Relaxed surfaces of IrS2 (P-1)

Miller indices refer to the conventional cell with roughly a = 3.6 Å, b = 60.3 Å, c = 6.4 Å, alpha = 116.7°, beta = 102.1°, gamma = 90.5°. A slab's termination, or an adsorbate's site, needn't be the most stable one. Unless it was free, the lattice is the bulk crystal's, which may come from another functional.

A (010) slab (21 Ir and 42 S atoms), relaxed in r2SCAN with the first 32 atoms held:
63
Lattice="3.5665 0 0 -1.3235 6.2328 0 0 0 68.0075" pbc="T T F"
S 0.448 5.796 5.93
Ir 2.226 6.045 7.308
S 2.278 4.186 8.622
S 1.773 0.509 8.771
Ir 0.508 4.785 10.156
S -0.07 2.695 11.02
S 2.243 5.566 11.473
Ir 1.672 3.469 12.356
S 1.703 1.499 13.695
S -0.101 4.059 13.861
Ir -0.069 2.097 15.208
S 2.897 0.016 16.101
S 1.672 2.899 16.519
Ir 1.071 0.819 17.413
S -0.216 5.1 18.781
S 2.865 1.43 18.917
Ir 1.578 5.713 20.285
S 0.975 3.637 21.187
S 1.076 0.289 21.592
Ir -0.851 4.446 22.495
S 2.752 2.499 23.868
S 0.943 5.062 23.997
Ir 0.979 3.114 25.37
S 0.376 1.04 26.275
S 2.72 3.925 26.676
Ir 2.117 1.85 27.581
S 0.83 6.136 28.955
S 0.344 2.467 29.083
Ir 0.381 0.52 30.457
S 2.02 4.678 31.362
S 2.122 1.331 31.763
Ir 0.195 5.489 32.669
S 0.232 3.546 34.048
S 1.989 6.109 34.169
Ir 2.026 4.166 35.548
S 1.422 2.094 36.459
S 0.2 4.98 36.853
Ir -0.403 2.909 37.763
S 3.201 0.966 39.143
S 1.39 3.53 39.264
Ir 1.428 1.587 40.643
S -0.499 5.747 41.551
S -0.398 2.399 41.948
Ir 2.565 0.326 42.857
S 1.279 4.613 44.231
S 0.792 0.944 44.358
Ir -0.494 5.23 45.733
S 2.47 3.155 46.636
S 1.247 6.039 47.041
Ir 0.644 3.963 47.944
S 0.68 2.012 49.309
S 2.438 4.574 49.449
Ir 2.474 2.619 50.812
S 1.878 0.536 51.7
S 0.648 3.416 52.13
Ir 0.052 1.331 53.014
S 2.318 5.594 54.35
S 1.85 1.922 54.533
Ir 0.533 6.169 55.844
S 0.094 4.023 56.757
S 0.063 0.672 57.209
Ir 1.808 4.883 58.091
S -0.01 4.985 59.539

A (010) slab with H added as an adsorbate (1 H, 42 Ir and 84 S atoms), relaxed in r2SCAN with the first 62 atoms held:
127
Lattice="2.243 6.2328 0 -7.1331 0 0 0 0 68.0075" pbc="T T F"
S -3.569 5.016 5.954
S -0.002 5.016 5.954
Ir -5.318 4.904 7.403
Ir -1.751 4.904 7.403
S -3.492 0.691 8.296
S 0.075 0.691 8.296
S -3.465 4.04 8.731
S 0.102 4.04 8.731
Ir -3.019 6.179 9.65
Ir 0.547 6.179 9.65
S -5.293 1.917 10.99
S -1.727 1.917 10.99
S -4.812 5.59 11.155
S -1.246 5.59 11.155
Ir -3.521 1.319 12.502
Ir 0.045 1.319 12.502
S -2.921 3.399 13.395
S 0.646 3.399 13.395
S -5.262 0.517 13.813
S -1.695 0.517 13.813
Ir -4.661 2.596 14.707
Ir -1.095 2.596 14.707
S -4.698 4.548 16.075
S -1.131 4.548 16.075
S -2.888 1.985 16.211
S 0.678 1.985 16.211
Ir -2.925 3.935 17.579
Ir 0.642 3.935 17.579
S -2.322 6.011 18.482
S 1.245 6.011 18.482
S -4.666 3.126 18.886
S -1.099 3.126 18.886
Ir -4.063 5.202 19.789
Ir -0.496 5.202 19.789
S -6.342 0.917 21.162
S -2.776 0.917 21.162
S -2.29 4.586 21.291
S 1.277 4.586 21.291
Ir -4.569 0.301 22.664
Ir -1.003 0.301 22.664
S -3.966 2.375 23.569
S -0.399 2.375 23.569
S -4.068 5.723 23.971
S -0.501 5.723 23.971
Ir -5.707 1.565 24.875
Ir -2.141 1.565 24.875
S -5.744 3.512 26.249
S -2.177 3.512 26.249
S -3.934 0.949 26.377
S -0.367 0.949 26.377
Ir -3.971 2.896 27.751
Ir -0.404 2.896 27.751
S -3.367 4.97 28.657
S 0.199 4.97 28.657
S -5.712 2.085 29.058
S -2.145 2.085 29.058
Ir -5.108 4.159 29.963
Ir -1.542 4.159 29.963
S -1.578 6.106 31.337
S 1.988 6.106 31.337
S -3.335 3.542 31.465
S 0.231 3.542 31.465
Ir -3.371 5.487 32.84
Ir 0.196 5.487 32.84
S -5.008 1.325 33.753
S -1.441 1.325 33.753
S -5.112 4.673 34.145
S -1.545 4.673 34.145
Ir -6.749 0.51 35.057
Ir -3.182 0.51 35.057
S -3.217 2.451 36.44
S 0.35 2.451 36.44
S -2.732 6.121 36.558
S 0.834 6.121 36.558
Ir -5.01 1.829 37.941
Ir -1.443 1.829 37.941
S -4.405 3.9 38.852
S -0.838 3.9 38.852
S -6.751 1.015 39.245
S -3.184 1.015 39.245
Ir -2.579 3.086 40.157
Ir 0.987 3.086 40.157
S -2.614 5.031 41.534
S 0.953 5.031 41.534
S -4.372 2.468 41.659
S -0.805 2.468 41.659
Ir -4.407 4.414 43.036
Ir -0.84 4.414 43.036
S -6.046 0.255 43.939
S -2.479 0.255 43.939
S -2.581 3.605 44.344
S 0.985 3.605 44.344
Ir -1.977 5.681 45.247
Ir 1.589 5.681 45.247
S -4.255 1.4 46.613
S -0.689 1.4 46.613
S -3.77 5.071 46.752
S -0.203 5.071 46.752
Ir -6.049 0.792 48.119
Ir -2.482 0.792 48.118
S -5.446 2.872 49.011
S -1.88 2.872 49.011
S -1.981 6.223 49.43
S 1.586 6.224 49.431
Ir -3.621 2.072 50.323
Ir -0.055 2.073 50.323
S -3.652 4.035 51.673
S -0.089 4.036 51.674
S -5.415 1.476 51.834
S -1.847 1.473 51.835
Ir -5.445 3.442 53.177
Ir -1.88 3.439 53.181
S -4.854 5.529 54.077
S -1.297 5.527 54.079
S -3.629 2.649 54.503
S -0.058 2.664 54.512
Ir -3.032 4.729 55.382
Ir 0.534 4.75 55.384
S -5.337 0.452 56.763
S -1.77 0.511 56.757
S -4.837 4.16 56.917
S -1.245 4.179 56.932
Ir -4.868 6.039 58.179
Ir -1.324 6.067 58.187
S -3.098 5.766 59.57
S 0.473 5.645 59.697
H 0.465 4.317 59.943

A (010) slab with H added as an adsorbate (1 H, 42 Ir and 84 S atoms), relaxed in r2SCAN with the first 64 atoms held:
127
Lattice="2.243 6.2328 0 -7.1331 0 0 0 0 68.0075" pbc="T T F"
S -3.119 5.796 5.93
S 0.448 5.796 5.93
Ir -4.907 6.045 7.308
Ir -1.34 6.045 7.308
S -4.855 4.186 8.622
S -1.288 4.186 8.622
S -5.36 0.509 8.771
S -1.793 0.509 8.771
Ir -3.058 4.785 10.156
Ir 0.508 4.785 10.156
S -3.636 2.695 11.02
S -0.07 2.695 11.02
S -4.89 5.566 11.473
S -1.323 5.566 11.473
Ir -5.461 3.469 12.356
Ir -1.894 3.469 12.356
S -5.43 1.499 13.695
S -1.863 1.499 13.695
S -3.668 4.059 13.861
S -0.101 4.059 13.861
Ir -3.636 2.097 15.208
Ir -0.069 2.097 15.208
S -4.236 0.016 16.101
S -0.669 0.016 16.101
S -5.461 2.899 16.519
S -1.895 2.899 16.519
Ir -6.062 0.819 17.413
Ir -2.495 0.819 17.413
S -3.782 5.1 18.781
S -0.216 5.1 18.781
S -4.268 1.43 18.917
S -0.702 1.43 18.917
Ir -1.989 5.713 20.285
Ir 1.578 5.713 20.285
S -2.592 3.637 21.187
S 0.975 3.637 21.187
S -6.057 0.289 21.592
S -2.491 0.289 21.592
Ir -4.417 4.446 22.495
Ir -0.851 4.446 22.495
S -4.381 2.499 23.868
S -0.814 2.499 23.868
S -2.624 5.062 23.997
S 0.943 5.062 23.997
Ir -2.587 3.114 25.37
Ir 0.979 3.114 25.37
S -6.757 1.04 26.275
S -3.191 1.04 26.275
S -4.413 3.925 26.676
S -0.846 3.925 26.676
Ir -5.016 1.85 27.581
Ir -1.449 1.85 27.581
S -2.736 6.136 28.955
S 0.83 6.136 28.955
S -3.223 2.467 29.083
S 0.344 2.467 29.083
Ir -6.753 0.52 30.457
Ir -3.186 0.52 30.457
S -5.113 4.678 31.362
S -1.547 4.678 31.362
S -5.011 1.331 31.763
S -1.445 1.331 31.763
Ir -3.372 5.489 32.669
Ir 0.195 5.489 32.669
S -3.333 3.543 34.043
S 0.234 3.543 34.043
S -1.578 6.106 34.17
S 1.989 6.106 34.17
Ir -5.105 4.16 35.544
Ir -1.539 4.16 35.544
S -5.708 2.085 36.449
S -2.141 2.085 36.449
S -3.364 4.971 36.851
S 0.203 4.971 36.851
Ir -3.966 2.896 37.755
Ir -0.4 2.896 37.755
S -3.927 0.95 39.129
S -0.361 0.95 39.129
S -5.739 3.513 39.257
S -2.172 3.513 39.257
Ir -5.7 1.566 40.631
Ir -2.134 1.566 40.631
S -4.059 5.723 41.535
S -0.493 5.723 41.535
S -3.959 2.376 41.938
S -0.392 2.376 41.938
Ir -4.561 0.301 42.841
Ir -0.995 0.301 42.841
S -2.28 4.585 44.213
S 1.287 4.586 44.213
S -6.334 0.916 44.344
S -2.767 0.916 44.344
Ir -4.052 5.2 45.716
Ir -0.486 5.2 45.716
S -4.655 3.124 46.617
S -1.088 3.124 46.617
S -2.311 6.008 47.024
S 1.255 6.008 47.024
Ir -2.914 3.932 47.925
Ir 0.653 3.932 47.925
S -2.876 1.979 49.289
S 0.69 1.979 49.288
S -4.686 4.541 49.431
S -1.12 4.54 49.431
Ir -4.65 2.585 50.793
Ir -1.082 2.586 50.794
S -5.249 0.503 51.68
S -1.68 0.503 51.681
S -2.908 3.381 52.111
S 0.659 3.382 52.11
Ir -3.508 1.297 52.993
Ir 0.059 1.297 52.995
S -4.802 5.561 54.328
S -1.238 5.556 54.327
S -5.275 1.884 54.514
S -1.711 1.879 54.519
Ir -3.006 6.146 55.822
Ir 0.553 6.127 55.825
S -3.548 3.998 56.72
S 0.044 3.982 56.748
S -3.48 0.622 57.203
S 0.071 0.614 57.191
Ir -5.326 4.804 58.045
Ir -1.841 4.813 58.022
S -3.604 4.842 59.512
S -0.06 4.964 59.59
H -0.153 6.216 60.088

A (010) slab with CO added as an adsorbate (1 C, 42 Ir, 1 O and 84 S atoms), relaxed in r2SCAN with the first 64 atoms held:
128
Lattice="2.243 6.2328 0 -7.1331 0 0 0 0 68.0075" pbc="T T F"
S -3.119 5.796 5.93
S 0.448 5.796 5.93
Ir -4.907 6.045 7.308
Ir -1.34 6.045 7.308
S -4.855 4.186 8.622
S -1.288 4.186 8.622
S -5.36 0.509 8.771
S -1.793 0.509 8.771
Ir -3.058 4.785 10.156
Ir 0.508 4.785 10.156
S -3.636 2.695 11.02
S -0.07 2.695 11.02
S -4.89 5.566 11.473
S -1.323 5.566 11.473
Ir -5.461 3.469 12.356
Ir -1.894 3.469 12.356
S -5.43 1.499 13.695
S -1.863 1.499 13.695
S -3.668 4.059 13.861
S -0.101 4.059 13.861
Ir -3.636 2.097 15.208
Ir -0.069 2.097 15.208
S -4.236 0.016 16.101
S -0.669 0.016 16.101
S -5.461 2.899 16.519
S -1.895 2.899 16.519
Ir -6.062 0.819 17.413
Ir -2.495 0.819 17.413
S -3.782 5.1 18.781
S -0.216 5.1 18.781
S -4.268 1.43 18.917
S -0.702 1.43 18.917
Ir -1.989 5.713 20.285
Ir 1.578 5.713 20.285
S -2.592 3.637 21.187
S 0.975 3.637 21.187
S -6.057 0.289 21.592
S -2.491 0.289 21.592
Ir -4.417 4.446 22.495
Ir -0.851 4.446 22.495
S -4.381 2.499 23.868
S -0.814 2.499 23.868
S -2.624 5.062 23.997
S 0.943 5.062 23.997
Ir -2.587 3.114 25.37
Ir 0.979 3.114 25.37
S -6.757 1.04 26.275
S -3.191 1.04 26.275
S -4.413 3.925 26.676
S -0.846 3.925 26.676
Ir -5.016 1.85 27.581
Ir -1.449 1.85 27.581
S -2.736 6.136 28.955
S 0.83 6.136 28.955
S -3.223 2.467 29.083
S 0.344 2.467 29.083
Ir -6.753 0.52 30.457
Ir -3.186 0.52 30.457
S -5.113 4.678 31.362
S -1.547 4.678 31.362
S -5.011 1.331 31.763
S -1.445 1.331 31.763
Ir -3.372 5.489 32.669
Ir 0.195 5.489 32.669
S -3.338 3.549 34.052
S 0.228 3.549 34.052
S -1.579 6.112 34.168
S 1.988 6.112 34.168
Ir -5.112 4.173 35.552
Ir -1.546 4.173 35.552
S -5.719 2.104 36.469
S -2.152 2.104 36.469
S -3.372 4.991 36.854
S 0.195 4.991 36.854
Ir -3.978 2.923 37.77
Ir -0.412 2.923 37.77
S -3.944 0.985 39.157
S -0.378 0.985 39.157
S -5.752 3.55 39.269
S -2.185 3.55 39.269
Ir -5.718 1.612 40.655
Ir -2.152 1.612 40.656
S -4.081 5.776 41.571
S -0.514 5.776 41.571
S -3.978 2.429 41.958
S -0.411 2.429 41.958
Ir -4.583 0.361 42.874
Ir -1.016 0.36 42.874
S -2.306 4.654 44.257
S 1.261 4.654 44.257
S -6.357 0.985 44.373
S -2.79 0.985 44.373
Ir -4.079 5.277 45.757
Ir -0.512 5.277 45.756
S -4.682 3.206 46.668
S -1.116 3.206 46.666
S -2.338 6.092 47.061
S 1.228 6.091 47.061
Ir -2.941 4.02 47.971
Ir 0.624 4.019 47.972
S -2.907 2.077 49.347
S 0.657 2.073 49.345
S -4.715 4.64 49.474
S -1.148 4.635 49.475
Ir -4.682 2.689 50.842
Ir -1.112 2.687 50.848
S -5.268 0.607 51.746
S -1.713 0.611 51.747
S -2.944 3.498 52.161
S 0.631 3.482 52.161
Ir -3.533 1.42 53.052
Ir 0.034 1.403 53.06
S -1.276 5.677 54.385
S -4.844 5.722 54.466
S -5.312 2.034 54.571
S -1.721 2.016 54.564
Ir -5.269 0.025 55.894
Ir -1.777 0.025 55.893
S -3.088 4.179 56.939
S 0.454 4.158 56.932
S -3.519 1.04 57.113
S 0.038 0.566 57.404
Ir -1.31 5.298 58.087
Ir -4.883 4.611 58.467
C -4.922 3.011 59.444
S -2.908 5.236 59.674
S 0.298 5.311 59.671
O -4.951 2.127 60.166

A (010) slab with CO added as an adsorbate (1 C, 42 Ir, 1 O and 84 S atoms), relaxed in r2SCAN with the first 62 atoms held:
128
Lattice="2.243 6.2328 0 -7.1331 0 0 0 0 68.0075" pbc="T T F"
S -3.569 5.016 5.954
S -0.002 5.016 5.954
Ir -5.318 4.904 7.403
Ir -1.751 4.904 7.403
S -3.492 0.691 8.296
S 0.075 0.691 8.296
S -3.465 4.04 8.731
S 0.102 4.04 8.731
Ir -3.019 6.179 9.65
Ir 0.547 6.179 9.65
S -5.293 1.917 10.99
S -1.727 1.917 10.99
S -4.812 5.59 11.155
S -1.246 5.59 11.155
Ir -3.521 1.319 12.502
Ir 0.045 1.319 12.502
S -2.921 3.399 13.395
S 0.646 3.399 13.395
S -5.262 0.517 13.813
S -1.695 0.517 13.813
Ir -4.661 2.596 14.707
Ir -1.095 2.596 14.707
S -4.698 4.548 16.075
S -1.131 4.548 16.075
S -2.888 1.985 16.211
S 0.678 1.985 16.211
Ir -2.925 3.935 17.579
Ir 0.642 3.935 17.579
S -2.322 6.011 18.482
S 1.245 6.011 18.482
S -4.666 3.126 18.886
S -1.099 3.126 18.886
Ir -4.063 5.202 19.789
Ir -0.496 5.202 19.789
S -6.342 0.917 21.162
S -2.776 0.917 21.162
S -2.29 4.586 21.291
S 1.277 4.586 21.291
Ir -4.569 0.301 22.664
Ir -1.003 0.301 22.664
S -3.966 2.375 23.569
S -0.399 2.375 23.569
S -4.068 5.723 23.971
S -0.501 5.723 23.971
Ir -5.707 1.565 24.875
Ir -2.141 1.565 24.875
S -5.744 3.512 26.249
S -2.177 3.512 26.249
S -3.934 0.949 26.377
S -0.367 0.949 26.377
Ir -3.971 2.896 27.751
Ir -0.404 2.896 27.751
S -3.367 4.97 28.657
S 0.199 4.97 28.657
S -5.712 2.085 29.058
S -2.145 2.085 29.058
Ir -5.108 4.159 29.963
Ir -1.542 4.159 29.963
S -1.578 6.106 31.337
S 1.988 6.106 31.337
S -3.335 3.542 31.465
S 0.231 3.542 31.465
Ir -3.371 5.489 32.839
Ir 0.195 5.489 32.839
S -5.01 1.33 33.744
S -1.444 1.33 33.744
S -5.113 4.678 34.146
S -1.546 4.678 34.146
Ir -6.751 0.52 35.051
Ir -3.185 0.52 35.051
S -3.22 2.467 36.424
S 0.346 2.467 36.424
S -2.735 6.137 36.553
S 0.832 6.137 36.553
Ir -5.013 1.852 37.927
Ir -1.447 1.852 37.927
S -4.409 3.926 38.83
S -0.842 3.926 38.83
S -6.754 1.042 39.234
S -3.188 1.042 39.234
Ir -2.584 3.117 40.137
Ir 0.983 3.117 40.137
S -2.619 5.066 41.508
S 0.947 5.066 41.508
S -4.377 2.504 41.64
S -0.81 2.504 41.64
Ir -4.412 4.453 43.011
Ir -0.846 4.453 43.011
S -6.051 0.297 43.912
S -2.485 0.297 43.912
S -2.587 3.646 44.319
S 0.979 3.646 44.319
Ir -1.983 5.722 45.22
Ir 1.583 5.722 45.22
S -4.262 1.441 46.588
S -0.696 1.44 46.588
S -3.776 5.111 46.724
S -0.21 5.111 46.724
Ir -6.055 0.83 48.092
Ir -2.488 0.829 48.092
S -5.452 2.907 48.991
S -1.885 2.906 48.991
S -4.23 0.024 49.401
S -0.663 0.023 49.401
Ir -3.627 2.101 50.299
Ir -0.06 2.101 50.299
S -3.661 4.054 51.667
S -0.098 4.054 51.663
S -5.419 1.493 51.805
S -1.854 1.487 51.804
Ir -5.453 3.446 53.167
Ir -1.895 3.438 53.17
S -4.85 5.517 54.098
S -1.303 5.511 54.076
S -3.64 2.645 54.487
S -0.06 2.634 54.469
Ir -3.042 4.708 55.404
Ir 0.531 4.716 55.363
S -1.839 0.415 56.737
S -5.294 0.465 56.763
S -1.237 3.983 56.846
S -4.846 4.14 56.954
Ir -1.359 5.786 58.186
Ir -0.001 0.009 58.253
C 0.11 1.632 59.169
S -3.085 5.433 59.591
S 0.342 5.79 59.595
O 0.225 2.582 59.789

A (010) slab (42 Ir and 84 S atoms), relaxed in r2SCAN with the first 64 atoms held:
126
Lattice="2.243 6.2328 0 -7.1331 0 0 0 0 68.0075" pbc="T T F"
S -3.119 5.796 5.93
S 0.448 5.796 5.93
Ir -4.907 6.045 7.308
Ir -1.34 6.045 7.308
S -4.855 4.186 8.622
S -1.288 4.186 8.622
S -5.36 0.509 8.771
S -1.793 0.509 8.771
Ir -3.058 4.785 10.156
Ir 0.508 4.785 10.156
S -3.636 2.695 11.02
S -0.07 2.695 11.02
S -4.89 5.566 11.473
S -1.323 5.566 11.473
Ir -5.461 3.469 12.356
Ir -1.894 3.469 12.356
S -5.43 1.499 13.695
S -1.863 1.499 13.695
S -3.668 4.059 13.861
S -0.101 4.059 13.861
Ir -3.636 2.097 15.208
Ir -0.069 2.097 15.208
S -4.236 0.016 16.101
S -0.669 0.016 16.101
S -5.461 2.899 16.519
S -1.895 2.899 16.519
Ir -6.062 0.819 17.413
Ir -2.495 0.819 17.413
S -3.782 5.1 18.781
S -0.216 5.1 18.781
S -4.268 1.43 18.917
S -0.702 1.43 18.917
Ir -1.989 5.713 20.285
Ir 1.578 5.713 20.285
S -2.592 3.637 21.187
S 0.975 3.637 21.187
S -6.057 0.289 21.592
S -2.491 0.289 21.592
Ir -4.417 4.446 22.495
Ir -0.851 4.446 22.495
S -4.381 2.499 23.868
S -0.814 2.499 23.868
S -2.624 5.062 23.997
S 0.943 5.062 23.997
Ir -2.587 3.114 25.37
Ir 0.979 3.114 25.37
S -6.757 1.04 26.275
S -3.191 1.04 26.275
S -4.413 3.925 26.676
S -0.846 3.925 26.676
Ir -5.016 1.85 27.581
Ir -1.449 1.85 27.581
S -2.736 6.136 28.955
S 0.83 6.136 28.955
S -3.223 2.467 29.083
S 0.344 2.467 29.083
Ir -6.753 0.52 30.457
Ir -3.186 0.52 30.457
S -5.113 4.678 31.362
S -1.547 4.678 31.362
S -5.011 1.331 31.763
S -1.445 1.331 31.763
Ir -3.372 5.489 32.669
Ir 0.195 5.489 32.669
S -3.336 3.541 34.041
S 0.231 3.541 34.041
S -1.579 6.104 34.171
S 1.988 6.104 34.171
Ir -5.109 4.156 35.543
Ir -1.543 4.156 35.543
S -5.712 2.08 36.446
S -2.146 2.08 36.446
S -3.368 4.965 36.851
S 0.199 4.965 36.851
Ir -3.971 2.889 37.753
Ir -0.404 2.889 37.753
S -3.935 0.94 39.125
S -0.368 0.94 39.125
S -5.744 3.504 39.256
S -2.177 3.504 39.256
Ir -5.708 1.555 40.628
Ir -2.142 1.555 40.628
S -4.068 5.712 41.531
S -0.502 5.712 41.531
S -3.967 2.363 41.935
S -0.4 2.363 41.935
Ir -4.57 0.288 42.838
Ir -1.003 0.288 42.838
S -2.291 4.573 44.21
S 1.276 4.573 44.21
S -6.343 0.903 44.341
S -2.776 0.903 44.34
Ir -4.064 5.188 45.713
Ir -0.498 5.188 45.712
S -4.667 3.112 46.616
S -1.101 3.112 46.615
S -2.323 5.996 47.021
S 1.243 5.996 47.02
Ir -2.926 3.921 47.923
Ir 0.64 3.92 47.923
S -2.892 1.973 49.293
S 0.673 1.97 49.291
S -4.699 4.535 49.427
S -1.132 4.531 49.428
Ir -4.667 2.581 50.792
Ir -1.098 2.579 50.796
S -5.256 0.499 51.689
S -1.698 0.5 51.69
S -2.927 3.386 52.111
S 0.645 3.373 52.111
Ir -3.519 1.306 52.998
Ir 0.047 1.293 53.005
S -1.268 5.571 54.336
S -4.831 5.599 54.394
S -5.295 1.917 54.517
S -1.711 1.893 54.516
Ir 0.489 6.138 55.838
Ir -3.026 6.152 55.839
S -3.078 4.012 56.815
S 0.462 3.974 56.812
S -3.508 0.865 57.12
S 0.045 0.421 57.316
Ir -1.3 5.082 58.027
Ir -4.869 4.576 58.294
S -2.981 5.026 59.552
S 0.372 5.016 59.552
